Relaxed crystal structures

CaPbO3 (R-3), relaxed in HSE06:
{"group": "R-3", "cell": {"a": 5.684, "c": 15.386}, "sites": [["Ca", "6c", 0, 0, 0.3606], ["Pb", "6c", 0, 0, 0.1494], ["O", "18f", 0.3071, 0.0246, 0.2451]]}

CaCdSn2O6 (R3), relaxed in HSE06:
{"group": "R3", "cell": {"a": 5.472, "c": 15.247}, "sites": [["Ca", "3a", 0, 0, 0.3624], ["Cd", "3a", 0, 0, 0.6348], ["Sn", "3a", 0, 0, 0.1551], ["Sn", "3a", 0, 0, 0.8454], ["O", "9b", 0.3144, 0.0314, 0.2434], ["O", "9b", 0.6859, 0.9646, 0.7591]]}

CaCdGe2O6 (R3), relaxed in HSE06:
{"group": "R3", "cell": {"a": 5.119, "c": 15.115}, "sites": [["Ca", "3a", 0, 0, 0.363], ["Cd", "3a", 0, 0, 0.631], ["Ge", "3a", 0, 0, 0.1589], ["Ge", "3a", 0, 0, 0.8397], ["O", "9b", 0.3238, 0.0501, 0.238], ["O", "9b", 0.677, 0.9467, 0.7634]]}

CaGeO3 (R-3), relaxed in HSE06:
{"group": "R-3", "cell": {"a": 5.14, "c": 15.158}, "sites": [["Ca", "6c", 0, 0, 0.135], ["Ge", "6c", 0, 0, 0.3406], ["O", "18f", 0.0099, 0.3978, 0.9291]]}

CaHgSn2O6 (R3), relaxed in HSE06:
{"group": "R3", "cell": {"a": 5.505, "c": 15.643}, "sites": [["Ca", "3a", 0, 0, 0.3624], ["Hg", "3a", 0, 0, 0.6076], ["Sn", "3a", 0, 0, 0.1578], ["Sn", "3a", 0, 0, 0.8415], ["O", "9b", 0.3184, 0.0482, 0.2459], ["O", "9b", 0.6796, 0.9754, 0.7669]]}

CaCdSn2O6 (R3), relaxed in HSE06:
{"group": "R3", "cell": {"a": 5.553, "c": 14.017}, "sites": [["Ca", "3a", 0, 0, 0.283], ["Cd", "3a", 0, 0, 0.7826], ["Sn", "3a", 0, 0, 0.0097], ["Sn", "3a", 0, 0, 0.5111], ["O", "9b", 0.0682, 0.3468, 0.0844], ["O", "9b", 0.654, 0.9243, 0.5846]]}

CaIn2SnO6 (R3), relaxed in HSE06:
{"group": "R3", "cell": {"a": 5.514, "c": 14.628}, "sites": [["Ca", "3a", 0, 0, 0.362], ["In", "3a", 0, 0, 0.6382], ["Sn", "3a", 0, 0, 0.1448], ["In", "3a", 0, 0, 0.8498], ["O", "9b", 0.2916, -0.0118, 0.2375], ["O", "9b", 0.6846, 0.9508, 0.7448]]}

CaCdSn2O6 (R3), relaxed in HSE06:
{"group": "R3", "cell": {"a": 5.587, "c": 14.456}, "sites": [["Sn", "3a", 0, 0, 0.354], ["Sn", "3a", 0, 0, 0.1481], ["Ca", "3a", 0, 0, 0.644], ["Cd", "3a", 0, 0, 0.8697], ["O", "9b", 0.2695, 0.0007, 0.2503], ["O", "9b", 0.6601, -0.0004, 0.7504]]}

CaCdSn2O6 (Imm2), relaxed in HSE06:
{"group": "Imm2", "cell": {"a": 5.662, "b": 7.892, "c": 5.526}, "sites": [["Ca", "2a", 0, 0, 0.51], ["Cd", "2b", 0, 0.5, 0.4628], ["Sn", "4d", 0, 0.2487, -0.0132], ["O", "2a", 0, 0, 0.1004], ["O", "2b", 0, 0.5, 0.8606], ["O", "8e", 0.2463, 0.3159, 0.2399]]}
